Relaxed structures from a DFT study of interstitial H at the Si core of the basal 90° Shockley partial in SiC (P63mc)

They can include metastable forms and reference structures, such as a clean host or a free molecule. Learned potentials proposed many of the starting structures, and made any amorphous part.

The defect in the dipole's cell (C448HSi448, charge +1), relaxed in r2SCAN:
897
Lattice="19.5527 -20.1928 -1.5565 17.7566 20.1928 1.5522 0 0 12.3107" pbc="T T T"
Si 8.976 -2.386 -0.185
C 8.892 -5.505 -0.063
C 17.583 -17.966 -0.014
Si 19.375 -17.341 -0.009
C 19.456 -15.449 -0.011
Si 15.939 -14.797 -0.011
Si 21.245 -14.823 -0.012
C 15.969 -12.907 -0.012
C 21.284 -12.92 -0.013
Si 14.205 -12.277 -0.012
Si 19.512 -12.288 -0.012
Si 24.854 -12.309 -0.02
C 14.204 -10.404 -0.013
C 19.52 -10.396 -0.012
C 24.867 -10.394 -0.015
Si 12.429 -9.792 -0.014
Si 17.741 -9.767 -0.011
Si 23.084 -9.756 -0.012
Si 28.436 -9.763 -0.016
C 12.411 -7.919 -0.019
C 17.719 -7.874 -0.01
C 23.076 -7.843 -0.01
C 28.449 -7.829 -0.008
Si 8.884 -7.353 -0.035
Si 14.17 -7.284 -0.012
Si 19.486 -7.242 -0.009
Si 24.856 -7.201 -0.008
Si 30.251 -7.223 -0.011
C 14.128 -5.407 -0.009
C 19.432 -5.351 -0.007
C 24.826 -5.282 -0.005
C 30.288 -5.312 -0.011
Si 10.645 -4.888 -0.019
Si 5.414 -4.812 -0.021
Si 15.871 -4.749 -0.006
Si 21.192 -4.707 -0.007
Si 32.114 -4.706 -0.005
Si 26.615 -4.631 0.029
C 10.654 -3.057 -0.009
C 5.497 -2.926 -0.019
C 15.769 -2.858 0.001
C 21.072 -2.809 -0.008
C 32.236 -2.799 0.002
Si 13.984 -2.255 0.003
Si 3.798 -2.237 0.01
Si 19.249 -2.196 -0.004
Si 24.538 -2.096 0.039
Si 30.489 -2.122 0.011
C 13.78 -0.367 0.027
C 19.043 -0.311 -0.001
C 36.021 -0.304 -0.005
C 26.507 -2.688 0.128
C 4.06 -0.345 0.071
Si 5.937 0.244 0.122
Si 11.987 0.229 0.07
Si 27.14 0.555 0.397
Si 9.405 0.204 1.201
C 8.076 -3.028 1.362
Si 25.053 0.546 1.416
C 8.966 2.096 1.413
C 20.235 -17.979 1.533
C 22.121 -15.464 1.529
C 16.806 -15.434 1.527
Si 18.586 -14.808 1.527
Si 23.921 -14.85 1.521
C 13.325 -12.886 1.528
C 18.623 -12.913 1.526
C 23.954 -12.936 1.521
Si 16.856 -12.283 1.526
Si 22.179 -12.295 1.525
C 11.549 -10.413 1.526
C 16.859 -10.4 1.526
C 22.191 -10.392 1.527
C 27.541 -10.406 1.522
Si 9.773 -9.808 1.524
Si 15.083 -9.778 1.527
Si 20.407 -9.763 1.528
Si 25.762 -9.754 1.525
C 9.765 -7.944 1.511
C 15.062 -7.895 1.525
C 20.39 -7.862 1.529
C 25.764 -7.827 1.529
Si 11.529 -7.326 1.526
Si 16.822 -7.258 1.529
Si 22.164 -7.227 1.53
Si 27.552 -7.189 1.533
C 6.261 -5.456 1.515
C 11.509 -5.465 1.529
C 16.769 -5.373 1.532
C 22.114 -5.33 1.531
C 27.56 -5.259 1.543
Si 8.033 -4.877 1.457
Si 13.24 -4.788 1.529
Si 18.52 -4.727 1.532
Si 23.884 -4.68 1.537
Si 29.397 -4.663 1.528
C 2.899 -2.871 1.542
C 13.166 -2.898 1.541
C 18.404 -2.833 1.536
C 29.468 -2.762 1.518
Si 6.378 -2.358 1.526
Si 11.395 -2.311 1.525
Si 16.601 -2.216 1.542
Si 21.906 -2.17 1.543
Si 33.16 -2.178 1.54
C 21.673 -0.289 1.536
C 33.374 -0.284 1.503
Si 19.874 0.333 1.544
Si 35.175 0.337 1.526
Si 29.933 0.393 1.522
C 14.377 2.178 1.55
C 19.714 2.223 1.543
Si 5.184 2.798 1.544
Si 10.75 2.757 1.515
Si 16.146 2.822 1.546
Si 21.455 2.873 1.544
Si 31.86 2.892 1.543
C 5.25 4.7 1.535
C 10.687 4.66 1.53
C 16.064 4.712 1.542
C 21.39 4.754 1.547
C 31.92 4.776 1.542
Si 7.057 5.309 1.508
Si 12.468 5.315 1.539
Si 17.833 5.357 1.543
Si 28.424 5.457 1.548
C 7.078 7.232 1.526
C 12.444 7.226 1.54
C 17.797 7.251 1.543
C 23.116 7.286 1.548
C 28.425 7.319 1.542
Si 10.655 7.852 1.537
Si 16.013 7.869 1.543
Si 21.339 7.891 1.545
Si 26.65 7.917 1.548
C 10.661 9.772 1.542
C 16.01 9.763 1.544
C 21.33 9.766 1.542
C 26.644 9.775 1.538
Si 14.234 10.398 1.544
Si 19.56 10.397 1.543
Si 24.868 10.384 1.54
C 14.259 12.305 1.547
C 19.576 12.287 1.544
C 24.868 12.25 1.535
Si 16.049 12.926 1.547
Si 21.352 12.899 1.542
C 16.108 14.821 1.55
C 21.395 14.78 1.543
Si 17.905 15.448 1.55
C 23.743 -2.782 1.556
Si 27.676 -2.08 1.614
C 11.154 -0.422 1.592
C 1.353 -0.316 1.551
C 16.384 -0.331 1.559
Si 3.159 0.304 1.567
Si 14.562 0.285 1.583
C 3.356 2.196 1.551
C 30.081 2.283 1.556
C 24.899 2.395 1.552
Si 26.653 2.999 1.606
C 26.661 4.848 1.574
Si 23.139 5.411 1.554
C 18.022 17.345 1.556
Si 16.279 17.993 1.555
C 28.155 -0.237 1.729
C 6.749 -0.522 1.758
C 8.28 -0.527 2.472
Si 8.811 -2.358 2.906
Si 8.884 -7.34 3.045
C 8.88 -5.481 3.02
Si 10.619 -4.832 3.049
C 30.823 -0.252 3.013
C 24.397 -0.235 3.004
Si 7.942 2.72 2.971
C 7.954 4.644 3.026
C 17.577 -17.965 3.065
Si 19.37 -17.341 3.069
C 19.453 -15.448 3.067
Si 15.95 -14.783 3.067
Si 21.243 -14.822 3.066
C 15.976 -12.899 3.067
C 21.283 -12.919 3.064
Si 14.208 -12.279 3.068
Si 19.511 -12.288 3.066
Si 24.856 -12.311 3.058
C 14.206 -10.407 3.066
C 19.52 -10.396 3.067
C 24.868 -10.396 3.063
Si 12.431 -9.797 3.064
Si 17.74 -9.768 3.067
Si 23.085 -9.756 3.066
Si 28.435 -9.761 3.064
C 12.418 -7.929 3.059
C 17.718 -7.875 3.068
C 23.077 -7.842 3.068
C 28.445 -7.827 3.073
Si 14.172 -7.286 3.063
Si 19.486 -7.243 3.069
Si 24.859 -7.199 3.068
Si 30.242 -7.21 3.075
C 14.131 -5.409 3.064
C 19.431 -5.353 3.071
C 24.832 -5.284 3.069
C 30.27 -5.289 3.083
Si 5.415 -4.818 3.064
Si 15.87 -4.748 3.071
Si 21.192 -4.709 3.072
Si 32.101 -4.702 3.074
Si 26.624 -4.619 3.076
C 5.503 -2.94 3.072
C 10.576 -2.938 3.056
C 15.765 -2.854 3.078
C 21.065 -2.816 3.077
C 32.195 -2.805 3.077
C 26.576 -2.684 3.075
Si 3.795 -2.247 3.08
Si 13.974 -2.248 3.085
Si 19.248 -2.198 3.077
Si 24.676 -2.114 3.051
Si 30.426 -2.114 3.072
C 13.694 -0.366 3.14
C 3.978 -0.349 3.11
C 19.034 -0.314 3.075
C 36.011 -0.303 3.076
Si 5.77 0.241 3.146
Si 0.514 0.322 3.094
Si 17.235 0.312 3.087
Si 22.536 0.365 3.053
Si 32.571 0.359 3.051
C 6.07 2.133 3.067
C 11.659 2.12 3.086
C 17.063 2.205 3.083
C 22.345 2.25 3.082
C 32.711 2.252 3.076
C 27.522 2.375 3.147
Si 2.491 2.832 3.092
Si 13.448 2.782 3.089
Si 18.815 2.846 3.08
Si 24.06 2.937 3.105
Si 34.488 2.87 3.076
Si 29.275 2.997 3.092
C 13.375 4.681 3.08
C 18.736 4.732 3.081
C 24.025 4.804 3.102
C 29.298 4.847 3.082
Si 9.758 5.279 3.064
Si 15.154 5.335 3.082
Si 20.494 5.378 3.084
Si 25.778 5.448 3.109
Si 31.07 5.434 3.081
C 9.758 7.209 3.075
C 15.122 7.238 3.082
C 20.461 7.264 3.083
C 25.768 7.311 3.091
Si 7.979 7.863 3.069
Si 13.334 7.858 3.081
Si 18.682 7.879 3.082
Si 23.992 7.907 3.086
Si 29.31 7.917 3.082
C 13.336 9.764 3.083
C 18.674 9.765 3.082
C 23.984 9.771 3.08
Si 11.558 10.412 3.083
Si 16.902 10.397 3.083
Si 22.213 10.392 3.081
C 11.578 12.335 3.09
C 16.925 12.295 3.085
C 22.22 12.271 3.08
Si 13.378 12.942 3.087
Si 18.706 12.917 3.084
Si 23.993 12.869 3.073
C 13.43 14.843 3.091
C 18.763 14.807 3.087
Si 20.548 15.427 3.085
Si 15.241 15.462 3.091
C 15.359 17.361 3.096
Si 18.925 17.979 3.096
Si 11.816 0.219 3.187
Si 27.874 0.566 3.446
Si 8.341 0.214 4.293
C 8.062 -3.007 4.496
Si 29.973 0.538 4.471
C 8.796 2.082 4.502
C 20.234 -17.977 4.606
Si 22.041 -17.358 4.61
C 22.12 -15.462 4.603
C 16.804 -15.436 4.606
Si 18.585 -14.81 4.607
Si 23.921 -14.848 4.596
C 13.322 -12.893 4.607
C 18.623 -12.914 4.606
C 23.954 -12.935 4.597
Si 16.856 -12.283 4.606
Si 22.179 -12.295 4.602
C 11.55 -10.413 4.603
C 16.859 -10.399 4.606
C 22.192 -10.392 4.604
C 27.54 -10.406 4.599
Si 9.774 -9.809 4.598
Si 15.083 -9.777 4.605
Si 20.408 -9.761 4.605
Si 25.762 -9.753 4.603
C 9.766 -7.946 4.584
C 15.061 -7.893 4.604
C 20.393 -7.859 4.607
C 25.763 -7.826 4.608
Si 11.528 -7.324 4.589
Si 16.821 -7.258 4.606
Si 22.168 -7.223 4.607
Si 27.547 -7.179 4.613
C 6.261 -5.463 4.597
C 11.507 -5.46 4.582
C 16.768 -5.373 4.609
C 22.124 -5.323 4.609
C 27.538 -5.24 4.626
Si 8.024 -4.868 4.556
Si 13.246 -4.799 4.603
Si 18.519 -4.728 4.61
Si 23.9 -4.668 4.607
Si 29.346 -4.608 4.609
C 2.904 -2.866 4.621
C 13.18 -2.919 4.613
C 18.4 -2.835 4.613
C 23.806 -2.763 4.6
C 29.343 -2.632 4.605
Si 11.414 -2.365 4.626
Si 6.382 -2.299 4.608
Si 16.601 -2.217 4.617
Si 21.938 -2.17 4.604
Si 33.142 -2.177 4.608
C 1.369 -0.316 4.641
C 16.396 -0.332 4.624
C 21.682 -0.291 4.581
C 33.367 -0.284 4.606
Si 14.587 0.287 4.64
Si 19.878 0.331 4.603
Si 35.169 0.337 4.616
Si 25.11 0.393 4.601
C 3.371 2.19 4.634
C 14.392 2.18 4.623
C 19.712 2.222 4.617
C 24.952 2.287 4.633
C 30.139 2.386 4.621
Si 10.681 2.684 4.598
Si 5.205 2.784 4.627
Si 16.154 2.825 4.621
Si 21.452 2.87 4.618
Si 31.892 2.935 4.617
C 10.653 4.62 4.61
C 5.257 4.69 4.615
C 16.068 4.714 4.62
C 21.388 4.753 4.621
C 26.659 4.833 4.649
C 31.94 4.805 4.619
Si 7.064 5.295 4.588
Si 12.45 5.295 4.616
Si 17.835 5.358 4.62
Si 23.135 5.421 4.628
Si 28.424 5.446 4.631
C 7.081 7.225 4.604
C 12.435 7.215 4.618
C 17.798 7.252 4.621
C 23.113 7.293 4.625
C 28.425 7.313 4.623
Si 10.653 7.853 4.615
Si 16.014 7.869 4.62
Si 21.338 7.893 4.622
Si 26.651 7.915 4.627
C 10.659 9.772 4.619
C 16.01 9.763 4.621
C 21.329 9.768 4.62
C 26.644 9.773 4.616
Si 14.234 10.4 4.621
Si 19.559 10.397 4.621
Si 24.87 10.386 4.617
C 14.259 12.307 4.625
C 19.576 12.286 4.622
C 24.869 12.255 4.612
Si 16.049 12.927 4.624
Si 21.351 12.898 4.62
C 16.108 14.821 4.627
C 21.395 14.778 4.621
Si 17.905 15.45 4.627
C 18.02 17.348 4.635
Si 16.275 17.993 4.633
Si 27.383 -2.062 4.676
C 6.597 -0.402 4.687
Si 3.187 0.299 4.667
Si 26.663 2.975 4.676
C 11.023 -0.535 4.835
C 26.887 -0.232 4.799
C 9.483 -0.555 5.513
Si 8.976 -2.386 5.971
C 17.583 -17.965 6.141
Si 19.375 -17.341 6.146
C 19.456 -15.449 6.145
Si 15.94 -14.797 6.144
Si 21.245 -14.823 6.144
C 15.969 -12.907 6.144
C 21.284 -12.92 6.142
Si 14.205 -12.277 6.144
Si 19.512 -12.288 6.143
Si 24.854 -12.309 6.135
C 14.204 -10.405 6.143
C 19.521 -10.396 6.144
C 24.867 -10.395 6.141
Si 12.429 -9.792 6.141
Si 17.741 -9.767 6.144
Si 23.084 -9.755 6.143
Si 28.435 -9.761 6.14
C 12.411 -7.919 6.136
C 17.719 -7.874 6.145
C 23.077 -7.842 6.146
C 28.445 -7.827 6.147
Si 8.884 -7.353 6.12
Si 14.169 -7.284 6.143
Si 19.487 -7.242 6.146
Si 24.858 -7.198 6.147
Si 30.242 -7.21 6.138
C 8.892 -5.505 6.092
C 14.128 -5.408 6.146
C 19.432 -5.351 6.148
C 30.268 -5.289 6.135
Si 10.645 -4.888 6.136
Si 5.415 -4.812 6.134
Si 15.87 -4.75 6.149
Si 21.194 -4.707 6.145
Si 32.094 -4.694 6.142
C 10.654 -3.057 6.146
C 5.498 -2.926 6.136
C 21.072 -2.811 6.14
C 32.176 -2.787 6.139
Si 19.251 -2.197 6.148
Si 30.388 -2.11 6.123
C 24.223 -0.257 6.104
C 36.021 -0.304 6.148
C 30.645 -0.22 6.078
Si 22.476 0.356 6.128
Si 32.506 0.37 6.123
C 11.686 2.121 6.141
Si 7.953 2.724 6.09
C 7.958 4.647 6.125
Si 9.758 5.282 6.144
Si 7.979 7.863 6.146
C 24.83 -5.281 6.153
Si 26.621 -4.617 6.187
C 15.768 -2.858 6.156
Si 13.983 -2.255 6.158
Si 3.8 -2.237 6.165
Si 24.635 -2.109 6.164
C 13.78 -0.367 6.182
C 4.061 -0.345 6.226
C 19.043 -0.312 6.151
Si 11.987 0.228 6.226
Si 0.509 0.324 6.166
Si 17.229 0.312 6.165
C 6.101 2.142 6.183
C 17.06 2.204 6.162
C 22.338 2.249 6.152
C 32.699 2.254 6.155
C 27.51 2.352 6.229
Si 13.46 2.794 6.153
Si 18.815 2.844 6.158
Si 24.056 2.94 6.154
Si 29.266 2.945 6.176
Si 34.485 2.867 6.158
C 13.379 4.688 6.155
C 18.736 4.73 6.159
C 24.023 4.805 6.159
C 29.291 4.816 6.169
Si 15.156 5.338 6.157
Si 20.494 5.376 6.16
Si 25.779 5.444 6.181
Si 31.063 5.423 6.16
C 9.759 7.211 6.152
C 15.123 7.239 6.158
C 20.461 7.263 6.16
C 25.768 7.309 6.167
Si 13.334 7.857 6.156
Si 18.682 7.879 6.16
Si 23.992 7.906 6.163
Si 29.31 7.918 6.16
C 13.336 9.763 6.158
C 18.674 9.765 6.16
C 23.985 9.771 6.157
Si 11.559 10.411 6.158
Si 16.902 10.397 6.16
Si 22.213 10.391 6.158
C 11.579 12.331 6.162
C 16.926 12.295 6.161
C 22.22 12.27 6.158
Si 13.377 12.944 6.163
Si 18.707 12.917 6.161
Si 23.994 12.866 6.153
C 13.427 14.844 6.166
C 18.764 14.807 6.163
Si 20.549 15.43 6.163
Si 15.238 15.463 6.165
C 15.348 17.362 6.168
Si 18.929 17.98 6.174
C 26.569 -2.68 6.255
Si 5.937 0.244 6.278
Si 27.162 0.54 6.527
Si 9.405 0.204 7.356
C 8.076 -3.028 7.518
Si 8.033 -4.877 7.612
Si 25.063 0.544 7.557
C 8.966 2.096 7.568
C 20.236 -17.979 7.688
C 22.121 -15.464 7.684
C 16.807 -15.434 7.682
Si 18.586 -14.808 7.682
Si 23.921 -14.85 7.677
C 13.324 -12.887 7.683
C 18.623 -12.913 7.682
C 23.955 -12.936 7.676
Si 16.856 -12.283 7.682
Si 22.179 -12.295 7.68
C 11.549 -10.413 7.682
C 16.859 -10.4 7.682
C 22.191 -10.392 7.682
C 27.541 -10.406 7.678
Si 9.773 -9.808 7.679
Si 15.083 -9.778 7.682
Si 20.407 -9.763 7.683
Si 25.762 -9.754 7.68
C 9.765 -7.944 7.666
C 15.062 -7.896 7.681
C 20.39 -7.862 7.685
C 25.764 -7.827 7.686
Si 11.529 -7.326 7.681
Si 16.822 -7.258 7.684
Si 22.164 -7.227 7.685
Si 27.553 -7.188 7.692
C 6.261 -5.456 7.671
C 11.509 -5.465 7.684
C 16.769 -5.373 7.687
C 22.114 -5.33 7.687
C 27.56 -5.257 7.708
Si 13.24 -4.788 7.685
Si 18.521 -4.727 7.686
Si 23.884 -4.68 7.686
Si 29.398 -4.664 7.691
C 2.899 -2.871 7.696
C 13.166 -2.898 7.697
C 18.404 -2.833 7.688
C 23.747 -2.782 7.674
C 29.47 -2.762 7.703
Si 6.378 -2.358 7.681
Si 11.395 -2.311 7.681
Si 16.601 -2.217 7.696
Si 21.909 -2.17 7.68
Si 33.163 -2.178 7.666
C 11.154 -0.422 7.747
C 1.353 -0.316 7.705
C 16.384 -0.331 7.713
C 21.674 -0.29 7.681
C 33.372 -0.283 7.654
Si 3.159 0.304 7.722
Si 14.562 0.285 7.738
Si 19.874 0.332 7.693
Si 35.174 0.337 7.678
Si 29.934 0.394 7.677
C 3.356 2.196 7.706
C 14.377 2.178 7.705
C 19.715 2.223 7.696
C 30.081 2.283 7.715
C 24.902 2.392 7.709
Si 5.184 2.798 7.699
Si 10.75 2.757 7.67
Si 16.146 2.822 7.7
Si 21.455 2.872 7.692
Si 31.86 2.892 7.699
C 5.25 4.7 7.69
C 10.686 4.66 7.686
C 16.064 4.713 7.697
C 21.39 4.753 7.699
C 26.661 4.846 7.73
C 31.92 4.776 7.698
Si 7.057 5.309 7.663
Si 12.467 5.315 7.694
Si 17.833 5.357 7.697
Si 23.139 5.411 7.704
Si 28.424 5.457 7.704
C 7.078 7.232 7.682
C 12.443 7.226 7.696
C 17.797 7.251 7.698
C 23.116 7.286 7.702
C 28.425 7.319 7.698
Si 10.655 7.852 7.692
Si 16.013 7.869 7.698
Si 21.339 7.89 7.699
Si 26.65 7.916 7.703
C 10.659 9.771 7.696
C 16.01 9.763 7.698
C 21.33 9.766 7.697
C 26.644 9.775 7.694
Si 14.234 10.398 7.698
Si 19.56 10.396 7.698
Si 24.868 10.384 7.695
C 14.26 12.304 7.699
C 19.577 12.286 7.699
C 24.868 12.25 7.69
Si 16.049 12.926 7.7
Si 21.352 12.899 7.697
C 16.109 14.82 7.701
C 21.396 14.78 7.698
Si 17.905 15.448 7.702
C 18.022 17.345 7.707
Si 16.279 17.993 7.702
Si 27.675 -2.081 7.761
Si 26.656 2.994 7.757
C 6.749 -0.522 7.913
C 28.155 -0.238 7.894
C 8.279 -0.527 8.627
Si 8.811 -2.358 9.061
Si 7.942 2.72 9.127
C 17.579 -17.965 9.221
Si 19.372 -17.341 9.224
C 19.454 -15.448 9.222
Si 15.949 -14.785 9.222
Si 21.243 -14.822 9.221
C 15.975 -12.901 9.222
C 21.283 -12.919 9.219
Si 14.207 -12.28 9.223
Si 19.511 -12.288 9.221
Si 24.856 -12.311 9.213
C 14.206 -10.407 9.222
C 19.52 -10.396 9.222
C 24.868 -10.395 9.219
Si 12.431 -9.796 9.219
Si 17.74 -9.768 9.222
Si 23.084 -9.757 9.221
Si 28.436 -9.762 9.219
C 12.418 -7.929 9.214
C 17.718 -7.875 9.223
C 23.076 -7.843 9.224
C 28.45 -7.828 9.229
Si 8.884 -7.34 9.201
Si 14.172 -7.285 9.218
Si 19.485 -7.243 9.223
Si 24.857 -7.201 9.224
Si 30.252 -7.225 9.223
C 8.88 -5.481 9.175
C 14.132 -5.408 9.219
C 19.43 -5.352 9.226
C 24.829 -5.284 9.227
C 30.292 -5.316 9.227
Si 5.415 -4.818 9.22
Si 10.619 -4.832 9.204
Si 15.87 -4.747 9.226
Si 21.19 -4.708 9.224
Si 32.122 -4.713 9.221
Si 26.617 -4.631 9.235
C 5.503 -2.94 9.228
C 10.576 -2.938 9.211
C 15.766 -2.854 9.233
C 21.066 -2.814 9.223
C 32.262 -2.818 9.211
C 26.515 -2.681 9.212
Si 3.793 -2.247 9.235
Si 13.975 -2.248 9.24
Si 19.246 -2.197 9.228
Si 24.592 -2.102 9.174
Si 30.535 -2.127 9.179
C 19.033 -0.313 9.227
C 30.83 -0.255 9.168
C 36.012 -0.303 9.229
C 24.372 -0.222 9.154
Si 0.514 0.322 9.248
Si 17.234 0.313 9.24
Si 22.517 0.373 9.199
Si 32.579 0.361 9.206
C 6.07 2.133 9.222
C 11.659 2.12 9.241
C 17.062 2.205 9.237
C 22.339 2.255 9.235
C 32.713 2.252 9.231
Si 2.492 2.832 9.248
Si 13.448 2.782 9.245
Si 18.814 2.847 9.233
Si 24.051 2.947 9.249
Si 34.49 2.87 9.231
Si 29.276 2.996 9.249
C 7.954 4.644 9.181
C 13.375 4.681 9.236
C 18.736 4.732 9.236
C 29.297 4.845 9.239
Si 9.758 5.279 9.22
Si 15.154 5.335 9.237
Si 20.494 5.378 9.237
Si 31.069 5.433 9.237
C 9.758 7.209 9.23
C 15.122 7.238 9.237
C 20.461 7.265 9.237
C 25.768 7.312 9.246
Si 7.979 7.863 9.224
Si 13.334 7.857 9.236
Si 18.682 7.879 9.237
Si 23.992 7.907 9.241
Si 29.31 7.917 9.238
C 13.336 9.764 9.237
C 18.674 9.765 9.237
C 23.984 9.771 9.235
Si 11.559 10.412 9.233
Si 16.902 10.397 9.237
Si 22.212 10.392 9.236
C 11.579 12.334 9.234
C 16.925 12.295 9.239
C 22.22 12.271 9.235
Si 13.378 12.942 9.235
Si 18.706 12.917 9.239
Si 23.993 12.869 9.229
C 13.43 14.842 9.232
C 18.763 14.807 9.241
Si 20.548 15.427 9.239
Si 15.242 15.462 9.237
C 15.361 17.361 9.234
Si 18.925 17.979 9.248
C 13.694 -0.366 9.295
C 3.978 -0.349 9.265
Si 5.77 0.241 9.301
Si 11.817 0.219 9.342
C 27.52 2.371 9.307
C 24.022 4.81 9.254
Si 25.777 5.449 9.261
Si 27.866 0.563 9.592
Si 8.341 0.214 10.448
Si 29.974 0.522 10.635
C 9.766 -7.946 10.739
Si 11.528 -7.324 10.745
C 11.508 -5.46 10.737
Si 8.024 -4.868 10.711
C 8.061 -3.007 10.651
C 29.667 -2.75 10.748
H 28.702 -2.189 10.724
C 21.672 -0.285 10.736
C 8.796 2.082 10.658
Si 7.064 5.295 10.743
C 20.235 -17.978 10.762
Si 22.041 -17.358 10.766
C 22.121 -15.462 10.758
C 16.805 -15.437 10.761
Si 18.585 -14.81 10.762
Si 23.921 -14.848 10.752
C 13.321 -12.894 10.762
C 18.623 -12.914 10.761
C 23.954 -12.935 10.752
Si 16.856 -12.283 10.762
Si 22.179 -12.295 10.757
C 11.55 -10.413 10.758
C 16.859 -10.399 10.762
C 22.191 -10.393 10.76
C 27.541 -10.407 10.755
Si 9.774 -9.809 10.754
Si 15.083 -9.777 10.76
Si 20.408 -9.762 10.761
Si 25.764 -9.753 10.758
C 15.061 -7.893 10.759
C 20.391 -7.859 10.762
C 25.767 -7.821 10.763
Si 16.821 -7.258 10.762
Si 22.166 -7.224 10.762
Si 27.555 -7.179 10.768
C 6.261 -5.463 10.752
C 16.768 -5.372 10.764
C 22.119 -5.322 10.764
C 27.556 -5.219 10.781
Si 13.247 -4.799 10.759
Si 18.52 -4.727 10.765
Si 23.892 -4.673 10.763
Si 29.403 -4.664 10.761
C 2.901 -2.865 10.776
C 13.181 -2.919 10.768
C 18.403 -2.833 10.768
C 23.781 -2.759 10.754
Si 11.414 -2.365 10.781
Si 6.381 -2.298 10.764
Si 16.602 -2.217 10.772
Si 21.912 -2.164 10.758
Si 33.172 -2.18 10.763
Si 26.847 -1.953 10.841
C 6.596 -0.402 10.843
C 1.367 -0.317 10.796
C 16.398 -0.331 10.779
C 33.374 -0.286 10.761
Si 3.187 0.299 10.822
Si 14.588 0.287 10.796
Si 19.87 0.334 10.758
Si 35.174 0.337 10.772
Si 25.038 0.444 10.752
C 3.371 2.19 10.789
C 14.393 2.18 10.778
C 19.708 2.224 10.772
C 24.932 2.313 10.787
C 30.137 2.374 10.777
Si 10.681 2.684 10.754
Si 5.205 2.783 10.783
Si 16.154 2.826 10.776
Si 21.446 2.874 10.773
Si 31.892 2.93 10.773
Si 26.658 2.979 10.831
C 10.654 4.62 10.765
C 5.257 4.689 10.77
C 16.069 4.714 10.775
C 21.386 4.756 10.776
C 26.657 4.834 10.804
C 31.938 4.801 10.774
Si 12.45 5.295 10.771
Si 17.836 5.358 10.775
Si 23.132 5.424 10.782
Si 28.423 5.447 10.787
C 7.081 7.225 10.759
C 12.436 7.215 10.773
C 17.799 7.252 10.776
C 23.112 7.294 10.78
C 28.424 7.313 10.779
Si 10.653 7.852 10.769
Si 16.014 7.869 10.775
Si 21.337 7.894 10.777
Si 26.65 7.916 10.782
C 10.66 9.772 10.773
C 16.01 9.764 10.776
C 21.328 9.768 10.775
C 26.644 9.774 10.771
Si 14.234 10.4 10.775
Si 19.559 10.397 10.776
Si 24.869 10.386 10.772
C 14.259 12.307 10.776
C 19.575 12.286 10.777
C 24.869 12.255 10.767
Si 16.049 12.927 10.777
Si 21.35 12.898 10.775
C 16.108 14.822 10.778
C 21.394 14.779 10.776
Si 17.905 15.45 10.78
C 18.021 17.348 10.786
Si 16.276 17.993 10.781
C 11.023 -0.535 10.991
C 26.816 -0.168 10.955
C 9.483 -0.555 11.668
C 30.661 -0.23 12.24
Si 7.953 2.724 12.245
C 24.2 -0.242 12.266
Si 0.509 0.323 12.323
Si 17.228 0.313 12.322
Si 22.453 0.366 12.291
Si 32.517 0.369 12.281
C 6.101 2.142 12.338
C 11.686 2.121 12.297
C 17.06 2.204 12.318
C 22.33 2.255 12.309
C 32.701 2.252 12.31
Si 13.461 2.794 12.308
Si 18.814 2.844 12.315
Si 29.264 2.943 12.33
Si 34.486 2.867 12.313
Si 24.045 2.952 12.317
C 7.958 4.647 12.28
C 13.38 4.688 12.311
C 18.736 4.731 12.315
C 24.02 4.812 12.316
C 29.289 4.813 12.323
Si 9.759 5.282 12.299
Si 15.157 5.338 12.312
Si 20.494 5.377 12.317
Si 25.777 5.447 12.337
Si 31.062 5.421 12.315
C 9.759 7.211 12.307
C 15.124 7.239 12.313
C 20.462 7.264 12.316
C 25.767 7.311 12.323
Si 7.979 7.863 12.301
Si 13.335 7.856 12.311
Si 18.682 7.879 12.315
Si 23.992 7.906 12.319
Si 29.31 7.919 12.315
C 13.338 9.762 12.313
C 18.674 9.765 12.315
C 23.984 9.771 12.313
Si 11.561 10.407 12.314
Si 16.901 10.398 12.315
Si 22.212 10.392 12.314
C 11.584 12.324 12.318
C 16.924 12.296 12.317
C 22.22 12.27 12.313
Si 13.381 12.939 12.319
Si 18.706 12.918 12.317
Si 23.994 12.866 12.308
C 13.437 14.841 12.322
C 18.762 14.808 12.319
Si 20.548 15.43 12.318
Si 15.246 15.462 12.321
C 15.366 17.36 12.324
Si 18.927 17.98 12.329
C 27.503 2.353 12.382
